Relaxed structures from a DFT study of the aqueous cleavage of the Si-H bond of Si(SiH3)(NH2)(OH)-H (a cluster model of silicon with nitrogen) by F⁻; 3 further explicit waters

They can include metastable forms and fragments. Learned potentials proposed many of the starting structures.

The reactants' complex (1 F, 13 H, 1 N, 4 O and 2 Si atoms, charge -1, singlet), relaxed in B3LYP-D4 in a continuum of water:
21
pbc="F F F"
N -1.462 -0.631 1.224
Si -1.552 -1.04 -0.469
O -0.203 -1.84 -0.944
Si -1.931 0.97 -1.637
H -2.657 -1.996 -0.764
F 2.093 -0.827 -1.033
O 2.64 -1.303 1.533
O 1.995 1.676 -0.389
O 0.841 0.862 2.028
H -1.417 -1.42 1.874
H 0.045 0.356 1.725
H 0.71 -1.396 -0.974
H -3.164 1.645 -1.141
H -0.801 1.927 -1.492
H -2.115 0.698 -3.089
H 2.506 -1.2 0.558
H 2.065 -0.597 1.896
H 2.031 0.728 -0.708
H 1.348 2.111 -0.963
H -2.178 0.017 1.561
H 1.206 1.257 1.204

The products' complex (1 F, 13 H, 1 N, 4 O and 2 Si atoms, charge -1, singlet), relaxed in B3LYP-D4 in a continuum of water:
21
pbc="F F F"
N 0.708 -0.438 -1.707
Si 0.114 1.094 -0.405
O 0.917 2.072 -1.533
Si -2.145 0.563 -0.834
H -1.221 -2.662 0.618
F -0.462 2.506 0.468
O 0.166 0.854 3.248
O 2.293 -1.787 0.887
O 0.921 0.407 0.802
H 1.73 -0.481 -1.754
H 0.391 -1.355 -1.381
H 0.828 3.012 -1.321
H -2.379 -0.679 -1.631
H -2.834 1.66 -1.579
H -2.912 0.389 0.435
H 0.379 0.033 3.713
H -0.704 -2.117 0.743
H 0.453 0.689 2.285
H 1.65 -2.504 0.79
H 1.738 -0.935 0.823
H 0.371 -0.323 -2.667

An intermediate (1 F, 13 H, 1 N, 4 O and 2 Si atoms, charge -1, singlet), relaxed in B3LYP-D4 in a continuum of water:
21
pbc="F F F"
N 0.27 -1.807 -0.899
Si 1.164 -0.044 0.15
O -0.248 0.153 0.913
Si 1.455 0.901 -1.991
H 2.112 -1.098 0.609
F 2.083 1.221 0.898
O -1.336 -1.888 2.167
O -2.32 0.538 -0.676
O -0.705 2.2 2.483
H -0.008 -2.488 -0.187
H 0.904 -2.289 -1.543
H -0.574 -1.57 -1.425
H 2.852 0.708 -2.488
H 1.224 2.375 -1.973
H 0.56 0.341 -3.045
H -2.064 -2.178 1.598
H -0.92 -1.114 1.673
H -1.528 0.407 -0.068
H -2.545 1.475 -0.59
H 0.103 2.731 2.519
H -0.477 1.426 1.874

An intermediate (1 F, 13 H, 1 N, 4 O and 2 Si atoms, charge -1, singlet), relaxed in B3LYP-D4 in a continuum of water:
21
pbc="F F F"
N -0.338 -0.952 0.617
Si -0.576 0.315 -0.594
O -1.094 1.543 0.6
Si -2.551 0.351 -1.884
H 0.575 1.195 -0.937
F 0.103 -0.854 -1.845
O 2.751 -1.326 -1.281
O 2.257 -0.554 1.451
O 1.018 1.92 2.35
H -0.9 -0.873 1.465
H -0.378 -1.911 0.275
H -1.926 1.35 1.058
H -2.963 -1.004 -2.357
H -3.733 0.92 -1.166
H -2.39 1.181 -3.118
H 1.817 -1.187 -1.552
H 2.747 -1.091 -0.33
H 2.492 -1.199 2.135
H 1.304 -0.767 1.199
H 0.232 1.82 1.757
H 1.554 1.125 2.157

An intermediate (1 F, 13 H, 1 N, 4 O and 2 Si atoms, charge -1, singlet), relaxed in B3LYP-D4 in a continuum of water:
21
pbc="F F F"
N -0.615 -0.763 -0.672
Si 1.208 -1.218 0.208
O 1.7 0.358 0.085
Si 0.097 -1.933 2.164
H 1.378 -2.131 -0.956
F 2.721 -1.729 0.891
O -1.744 1.617 0.955
O -0.063 1.15 -3.044
O 0.137 2.263 -0.708
H -1.169 -1.612 -0.81
H -0.488 -0.33 -1.598
H 1.076 1.101 -0.229
H 0.286 -3.396 2.396
H 0.665 -1.243 3.359
H -1.374 -1.687 2.183
H -1.319 1.457 1.81
H -0.999 1.95 0.347
H -0.883 1.456 -3.456
H 0.009 1.672 -2.173
H -1.187 -0.108 -0.12
H 0.565 3.128 -0.632

An intermediate (1 F, 13 H, 1 N, 4 O and 2 Si atoms, charge -1, singlet), relaxed in B3LYP-D4 in a continuum of water:
21
pbc="F F F"
N 0.407 -1.636 0.727
Si 0.958 0.235 0.088
O 0.066 -0.082 -1.414
Si 1.758 2.392 -0.695
H 1.683 0.326 1.435
F 2.366 -0.585 -0.606
O -2.831 -0.525 1.12
O -2.298 -1.421 -1.507
O -0.572 0.853 0.783
H 0.14 -1.621 1.714
H -0.381 -2.033 0.209
H 0.667 -0.424 -2.089
H 0.699 3.43 -0.967
H 2.691 3.118 0.243
H 2.539 2.38 -1.986
H -2.649 -1.208 1.782
H -1.431 -0.939 -1.529
H -0.399 1.266 1.641
H -2.63 -1.217 -0.607
H -1.971 -0.022 1.024
H 1.189 -2.288 0.635

An intermediate (1 F, 13 H, 1 N, 4 O and 2 Si atoms, charge -1, singlet), relaxed in B3LYP-D4 in a continuum of water:
21
pbc="F F F"
N -0.525 0.89 0.31
Si -1.009 -1.013 -0.11
O -2.501 -0.371 -0.555
Si -0.617 -1.686 2.115
H 1.94 0.61 -1.703
F -1.536 -2.63 -0.455
O 2.482 0.875 0.714
O 0.17 2.248 -2.339
O 0.203 -1.126 -1.235
H -0.545 1.486 -0.531
H 0.43 0.97 0.69
H -3.135 -1.05 -0.83
H -0.116 -0.607 3.017
H 0.389 -2.786 2.163
H -1.861 -2.221 2.74
H 2.724 -0.009 1.03
H 2.325 0.753 -0.276
H 0.871 -0.389 -1.386
H 0.928 1.619 -2.121
H 0.551 3.133 -2.233
H -1.167 1.302 0.992

A reactant or product on its own (7 H, 1 N, 1 O and 2 Si atoms, singlet), relaxed in B3LYP-D4 in a continuum of water:
11
pbc="F F F"
N -0.739 -1.439 0.769
Si -0.156 -0.535 -0.562
O -1.309 0.124 -1.582
Si 1.218 1.164 0.304
H -1.067 -0.982 1.619
H -1.198 -2.34 0.639
H 0.556 -1.468 -1.465
H -1.874 0.83 -1.233
H 2.437 0.593 0.938
H 0.485 1.947 1.337
H 1.648 2.105 -0.766

A reactant or product on its own (1 F, 6 H, 1 N, 1 O and 2 Si atoms, singlet), relaxed in B3LYP-D4 in a continuum of water:
11
pbc="F F F"
N -1.083 1.403 0.497
Si -0.549 0.036 -0.338
O -1.67 -1.131 -0.028
F -0.567 0.224 -1.968
Si 1.66 -0.52 0.204
H -2.071 1.645 0.569
H -0.481 2.209 0.649
H -1.66 -1.946 -0.553
H 2.143 -1.613 -0.679
H 2.541 0.665 0.029
H 1.737 -0.971 1.618
